Relaxed point defects in Li2CdSiS4 (Pmn21)

Each is one defect in a periodic cell, named by the atoms that it adds and removes. Nearby atoms may have rearranged, and its site needn't be the most stable one. Unless it was free, the lattice is the bulk crystal's, which may come from another functional.

Cd in place of one Li atom (Cd21Li39S80Si20, charge +1), relaxed in r2SCAN:
160
Lattice="-15.313 0 0 -7.6565 -6.8024 12.6884 -7.6565 13.6047 6.3442" pbc="T T T"
S -2.133 1.148 2.369
S -9.787 1.164 2.369
S -5.541 1.164 2.365
S -13.231 1.155 2.482
S -11.492 4.241 2.511
S -3.824 4.234 2.505
Li -17.269 -1.17 3.128
Li -9.598 -1.166 3.119
Li -5.71 -1.16 3.11
Si -11.458 2.218 3.144
Si -3.84 2.199 3.123
Cd -7.642 2.428 3.128
Li -17.259 5.643 3.12
Li -9.6 5.649 3.125
Li -5.705 5.641 3.116
Li -13.363 5.657 3.14
Li -13.363 -1.219 3.157
Cd -15.414 2.445 3.197
S -19.144 2.075 5.243
S -19.145 8.838 5.24
S -11.485 8.87 5.243
S -11.482 2.083 5.254
S -17.012 -1.154 5.542
S -9.367 -1.16 5.533
S -5.956 -1.153 5.53
S -17.019 5.626 5.541
S -9.365 5.635 5.539
S -5.952 5.632 5.535
S -13.6 -1.163 5.554
S -13.606 5.633 5.551
S -15.311 2.557 5.719
S -7.662 2.563 5.674
S -15.313 9.366 5.671
S -7.658 9.363 5.669
Cd -19.14 -2.404 6.248
Cd -11.478 -2.424 6.291
Si -15.312 -2.2 6.295
Si -7.659 -2.192 6.278
Li -17.205 1.158 6.303
Li -13.426 1.154 6.307
Li -9.531 1.156 6.297
Li -5.781 1.165 6.29
Cd -19.149 4.385 6.299
Cd -11.481 4.404 6.317
Si -15.314 4.608 6.313
Si -7.658 4.6 6.293
Li -21.097 7.946 6.292
Li -17.183 7.945 6.288
Li -13.435 7.96 6.29
Li -9.541 7.953 6.29
Cd -19.048 11.109 6.309
Cd -11.505 11.169 6.291
Si -15.308 11.398 6.289
Si -7.687 11.379 6.302
S -15.315 -2.071 8.42
S -7.658 -2.04 8.409
S -15.312 4.737 8.433
S -7.657 4.732 8.416
S -22.969 11.538 8.415
S -15.313 11.525 8.413
S -20.851 1.168 8.711
S -17.437 1.168 8.716
S -13.193 1.166 8.718
S -9.779 1.168 8.713
S -20.851 7.97 8.711
S -17.436 7.967 8.713
S -13.189 7.967 8.713
S -9.78 7.97 8.713
S -19.144 -2.556 8.825
S -11.484 -2.565 8.848
S -11.487 11.042 8.847
S -19.142 4.239 8.852
S -11.487 4.24 8.863
S -19.136 11.04 8.85
Cd -7.711 -4.368 9.343
Si -19.133 -4.582 9.424
Li -21.017 -1.145 9.448
Li -17.261 -1.148 9.447
Si -11.501 -4.6 9.458
Cd -15.299 -4.377 9.453
Li -13.363 -1.155 9.459
Li -9.615 -1.146 9.459
Si -19.145 2.203 9.466
Si -11.486 2.201 9.469
Cd -15.315 2.42 9.465
Cd -7.658 2.425 9.459
Li -21.021 5.643 9.458
Li -17.267 5.643 9.465
Li -13.362 5.649 9.476
Li -9.604 5.645 9.461
Si -19.142 8.997 9.468
Si -11.487 9.005 9.467
Cd -22.973 9.207 9.47
Cd -15.309 9.212 9.464
S -19.027 -4.657 11.586
S -11.502 -4.726 11.584
S -19.143 2.068 11.591
S -11.484 2.068 11.593
S -19.145 8.875 11.591
S -11.486 8.877 11.595
S -21.26 -1.183 11.879
S -13.598 -1.157 11.885
S -9.361 -1.166 11.89
S -16.987 -1.132 11.868
S -24.675 5.637 11.882
S -21.265 5.635 11.88
S -17.023 5.631 11.885
S -13.604 5.644 11.902
S -15.303 -4.231 12.012
S -7.765 -4.225 11.955
S -22.971 2.563 12.016
S -15.307 2.568 12.023
S -22.967 9.37 12.024
S -15.313 9.37 12.029
Li -9.606 -5.674 12.649
Cd -21.093 -5.648 12.638
Li -13.438 -5.649 12.632
Cd -11.5 -2.423 12.64
Si -22.974 -2.181 12.648
Si -15.298 -2.197 12.635
Li -21.093 1.164 12.628
Li -17.187 1.184 12.635
Li -13.432 1.165 12.634
Li -9.535 1.169 12.633
Cd -19.148 4.38 12.628
Cd -11.479 4.379 12.619
Si -22.969 4.599 12.633
Si -15.314 4.602 12.637
Li -24.843 7.958 12.619
Li -21.094 7.953 12.626
Li -17.196 7.952 12.616
Li -17.121 -5.671 12.654
Cd -19.089 -2.318 12.657
Li -13.432 7.962 12.651
S -22.951 -2.088 14.766
S -15.315 -2.072 14.759
S -22.965 4.728 14.759
S -15.323 4.723 14.767
S -17.462 7.945 15.043
S -20.855 7.961 15.05
S -25.088 1.153 15.052
S -20.85 1.158 15.053
S -17.441 1.157 15.054
S -13.19 1.157 15.055
S -25.096 7.969 15.052
S -13.201 7.966 15.107
S -26.785 4.225 15.186
S -19.147 4.232 15.189
Li -13.353 5.61 15.742
Si -26.794 2.19 15.8
Si -19.146 2.199 15.804
Cd -22.969 2.42 15.795
Cd -15.317 2.405 15.781
Li -24.914 5.635 15.789
Li -21.02 5.638 15.801
Li -17.274 5.628 15.799
S -28.888 5.546 18.193
S -24.671 5.64 18.216
S -21.263 5.636 18.226
S -17.019 5.636 18.228

Li in place of one Cd atom (Cd19Li41S80Si20, charge -1), relaxed in r2SCAN:
160
Lattice="-15.313 0 0 -7.6565 -6.8024 12.6884 -7.6565 13.6047 6.3442" pbc="T T T"
S -13.216 1.198 2.398
S -9.764 1.163 2.371
S -5.547 1.162 2.371
S -2.096 1.197 2.397
S -11.461 4.231 2.514
S -3.852 4.229 2.515
Li -9.61 -1.151 3.111
Li -5.704 -1.151 3.111
Li -17.263 -1.097 3.101
Li -13.364 -1.095 3.106
Si -11.509 2.177 3.11
Si -3.803 2.175 3.111
Li -15.312 2.408 3.097
Cd -7.655 2.414 3.111
Li -17.222 5.568 3.108
Li -13.404 5.572 3.106
Li -9.603 5.636 3.126
Li -5.708 5.635 3.126
S -19.163 2.055 5.249
S -11.462 2.058 5.248
S -11.484 8.883 5.25
S -19.143 8.883 5.251
S -17.016 -1.166 5.543
S -13.609 -1.166 5.544
S -9.359 -1.173 5.539
S -5.954 -1.173 5.538
S -17.019 5.651 5.547
S -13.609 5.652 5.546
S -15.313 2.592 5.594
S -9.362 5.639 5.553
S -5.951 5.639 5.553
S -7.657 2.571 5.68
S -15.313 9.362 5.677
S -7.656 9.367 5.679
Li -17.155 1.207 6.238
Li -13.47 1.208 6.237
Cd -19.132 -2.414 6.291
Cd -11.491 -2.414 6.293
Si -15.313 -2.202 6.294
Si -7.656 -2.213 6.293
Li -9.528 1.156 6.289
Li -5.786 1.155 6.288
Cd -19.116 4.366 6.254
Cd -11.51 4.369 6.254
Si -15.314 4.567 6.271
Si -7.657 4.601 6.301
Li -21.09 7.96 6.294
Li -17.193 7.954 6.292
Li -13.433 7.955 6.291
Li -9.535 7.96 6.292
Cd -19.152 11.198 6.296
Cd -11.476 11.199 6.295
Si -15.314 11.398 6.292
Si -7.656 11.408 6.295
S -15.312 -2.075 8.422
S -7.655 -2.081 8.415
S -15.312 4.737 8.413
S -7.656 4.728 8.431
S -22.969 11.533 8.418
S -15.314 11.524 8.418
S -20.849 1.157 8.715
S -17.438 1.162 8.692
S -13.188 1.163 8.692
S -9.777 1.156 8.715
S -20.849 7.966 8.721
S -17.44 7.966 8.718
S -13.187 7.966 8.718
S -9.778 7.966 8.719
S -19.143 -2.571 8.849
S -19.147 4.231 8.836
S -11.479 4.231 8.836
S -11.481 -2.571 8.85
S -19.152 11.043 8.856
S -11.476 11.043 8.854
Cd -15.313 2.429 9.42
Li -17.262 5.632 9.448
Li -13.363 5.632 9.448
Si -19.142 -4.608 9.468
Si -11.482 -4.608 9.469
Cd -15.313 -4.383 9.467
Cd -7.656 -4.386 9.481
Li -21.023 -1.168 9.475
Li -17.265 -1.156 9.457
Li -13.359 -1.156 9.458
Li -9.601 -1.168 9.476
Si -19.138 2.198 9.455
Si -11.489 2.198 9.455
Cd -7.657 2.412 9.459
Li -21.016 5.638 9.462
Li -9.61 5.639 9.462
Si -19.144 9.008 9.47
Si -11.483 9.008 9.469
Cd -22.97 9.231 9.464
Cd -15.314 9.217 9.46
S -19.146 -4.735 11.589
S -11.477 -4.737 11.59
S -19.14 2.066 11.585
S -11.486 2.066 11.585
S -19.142 8.874 11.595
S -11.483 8.875 11.594
S -21.263 -1.175 11.887
S -17.023 -1.176 11.882
S -13.602 -1.177 11.883
S -9.362 -1.176 11.888
S -24.675 5.631 11.891
S -21.265 5.63 11.891
S -17.02 5.632 11.88
S -13.606 5.632 11.88
S -22.969 -4.246 12.007
S -15.313 -4.242 12.019
S -22.971 2.554 12.024
S -15.313 2.558 12.003
S -22.969 9.362 12.022
S -15.313 9.355 12.016
Li -17.197 -5.643 12.643
Li -13.428 -5.643 12.643
Si -15.313 -2.203 12.637
Li -21.088 1.136 12.638
Li -17.189 1.147 12.63
Li -13.436 1.147 12.63
Li -9.538 1.135 12.64
Cd -19.138 4.371 12.628
Cd -11.488 4.371 12.628
Si -22.97 4.589 12.642
Si -15.313 4.59 12.627
Li -24.847 7.959 12.637
Li -21.09 7.959 12.638
Li -17.194 7.956 12.632
Li -13.431 7.956 12.632
Li -21.097 -5.625 12.696
Li -9.525 -5.628 12.695
Cd -19.161 -2.423 12.66
Cd -11.463 -2.424 12.661
Si -22.968 -2.214 12.682
S -22.969 -2.181 14.769
S -15.312 -2.065 14.759
S -22.969 4.706 14.768
S -15.312 4.722 14.754
S -25.099 1.137 15.07
S -20.841 1.139 15.068
S -17.434 1.162 15.06
S -13.192 1.161 15.061
S -25.088 7.96 15.061
S -20.85 7.96 15.061
S -17.435 7.961 15.052
S -13.189 7.962 15.051
S -26.796 4.23 15.188
S -19.142 4.231 15.188
Si -26.794 2.194 15.812
Si -19.145 2.194 15.811
Cd -22.97 2.384 15.802
Cd -15.313 2.417 15.809
Li -24.917 5.635 15.806
Li -21.022 5.635 15.806
Li -17.26 5.641 15.808
Li -13.363 5.641 15.809
S -28.923 5.648 18.232
S -24.677 5.634 18.23
S -21.264 5.634 18.23
S -17.016 5.647 18.232

One Li vacancy (Cd20Li39S80Si20, charge -1), relaxed in r2SCAN:
159
Lattice="-15.313 0 0 -7.6565 -6.8024 12.6884 -7.6565 13.6047 6.3442" pbc="T T T"
S -13.145 1.167 2.298
S -9.773 1.166 2.374
S -5.53 1.166 2.368
S -2.114 1.18 2.366
S -11.486 4.234 2.501
S -3.834 4.242 2.498
Cd -15.228 2.409 3.023
Li -9.614 -1.15 3.114
Li -5.704 -1.157 3.115
Li -17.254 -1.148 3.101
Li -13.365 -1.115 3.078
Si -11.505 2.19 3.117
Si -3.82 2.205 3.115
Cd -7.668 2.412 3.105
Li -17.27 5.648 3.114
Li -13.368 5.635 3.096
Li -9.617 5.637 3.106
Li -5.71 5.647 3.114
S -19.138 2.071 5.245
S -19.139 8.905 5.248
S -11.488 8.882 5.247
S -11.476 2.07 5.259
S -17.022 -1.174 5.533
S -13.611 -1.167 5.53
S -9.361 -1.169 5.547
S -5.948 -1.173 5.54
S -17.02 5.649 5.54
S -13.61 5.646 5.533
S -9.36 5.64 5.539
S -5.95 5.642 5.544
S -15.315 2.574 5.63
S -7.65 2.566 5.677
S -15.315 9.369 5.677
S -7.665 9.351 5.679
Cd -19.142 -2.428 6.313
Cd -11.49 -2.416 6.286
Si -15.313 -2.204 6.29
Si -7.654 -2.208 6.302
Li -17.178 1.159 6.272
Li -13.442 1.166 6.268
Li -9.531 1.158 6.288
Li -5.774 1.153 6.283
Cd -19.135 4.382 6.275
Cd -11.489 4.376 6.267
Si -15.314 4.594 6.274
Si -7.656 4.6 6.291
Li -21.085 7.972 6.285
Li -17.199 7.975 6.287
Li -13.436 7.965 6.286
Li -9.54 7.962 6.286
Cd -11.47 11.202 6.283
Cd -19.216 11.25 6.273
Si -15.319 11.408 6.293
Si -7.636 11.408 6.277
S -15.31 -2.076 8.416
S -7.653 -2.1 8.422
S -15.312 4.724 8.405
S -7.656 4.728 8.42
S -22.97 11.522 8.413
S -15.314 11.54 8.419
S -20.846 1.167 8.71
S -17.436 1.163 8.707
S -13.19 1.165 8.706
S -9.781 1.164 8.715
S -20.843 7.963 8.714
S -17.434 7.966 8.711
S -13.195 7.968 8.71
S -9.78 7.963 8.71
S -11.483 -2.565 8.847
S -19.141 4.242 8.84
S -11.483 4.241 8.837
S -19.143 11.038 8.846
S -11.483 11.04 8.845
S -19.134 -2.562 8.853
Li -13.365 5.641 9.445
Cd -22.966 9.231 9.45
Si -19.137 -4.609 9.488
Si -11.466 -4.602 9.472
Cd -15.321 -4.39 9.47
Li -21.021 -1.168 9.47
Li -17.262 -1.166 9.476
Li -13.363 -1.163 9.46
Li -9.597 -1.17 9.46
Si -19.139 2.206 9.459
Si -11.487 2.207 9.46
Cd -15.313 2.42 9.453
Cd -7.657 2.414 9.461
Li -21.019 5.645 9.462
Li -17.258 5.644 9.455
Li -9.607 5.644 9.46
Si -19.139 9.009 9.463
Si -11.485 9.005 9.459
Cd -15.317 9.232 9.453
Cd -7.585 -4.401 9.563
S -19.255 -4.797 11.571
S -11.463 -4.736 11.597
S -19.141 2.083 11.585
S -11.492 2.084 11.587
S -19.136 8.873 11.591
S -11.483 8.876 11.582
S -17.06 -1.2 11.904
S -13.622 -1.176 11.881
S -21.278 -1.137 11.887
S -9.384 -1.14 11.878
S -24.679 5.639 11.885
S -21.265 5.642 11.888
S -17.018 5.645 11.882
S -13.613 5.633 11.866
S -15.332 -4.248 12.029
S -22.971 2.569 12.022
S -15.323 2.559 12.013
S -22.969 9.364 12.012
S -15.312 9.366 12.007
S -22.884 -4.225 12.08
Li -17.277 -5.617 12.617
Li -13.432 -5.636 12.629
Li -9.454 -5.624 12.617
Cd -19.224 -2.524 12.617
Cd -11.477 -2.416 12.622
Si -22.984 -2.204 12.621
Si -15.336 -2.208 12.636
Li -17.2 1.133 12.628
Li -13.439 1.15 12.629
Li -21.09 1.161 12.635
Li -9.542 1.163 12.634
Cd -19.137 4.391 12.635
Cd -11.493 4.391 12.643
Si -22.972 4.604 12.639
Si -15.314 4.597 12.632
Li -24.849 7.966 12.635
Li -21.087 7.969 12.641
Li -17.184 7.97 12.648
Li -13.435 7.962 12.609
S -15.313 -2.072 14.764
S -22.991 -2.047 14.755
S -22.975 4.733 14.764
S -15.302 4.733 14.754
S -25.078 7.968 15.045
S -13.172 7.976 15.002
S -25.095 1.178 15.06
S -20.848 1.175 15.059
S -17.435 1.172 15.057
S -13.192 1.173 15.056
S -20.837 7.971 15.064
S -17.405 7.989 15.07
S -19.137 4.246 15.192
S -26.81 4.252 15.195
Si -26.802 2.215 15.814
Si -19.14 2.208 15.811
Cd -22.972 2.421 15.811
Cd -15.312 2.431 15.822
Li -21.021 5.649 15.807
Li -24.925 5.658 15.817
Li -17.251 5.659 15.806
Li -13.372 5.687 15.851
S -24.682 5.637 18.239
S -21.266 5.64 18.229
S -17.021 5.633 18.223
S -28.956 5.693 18.25
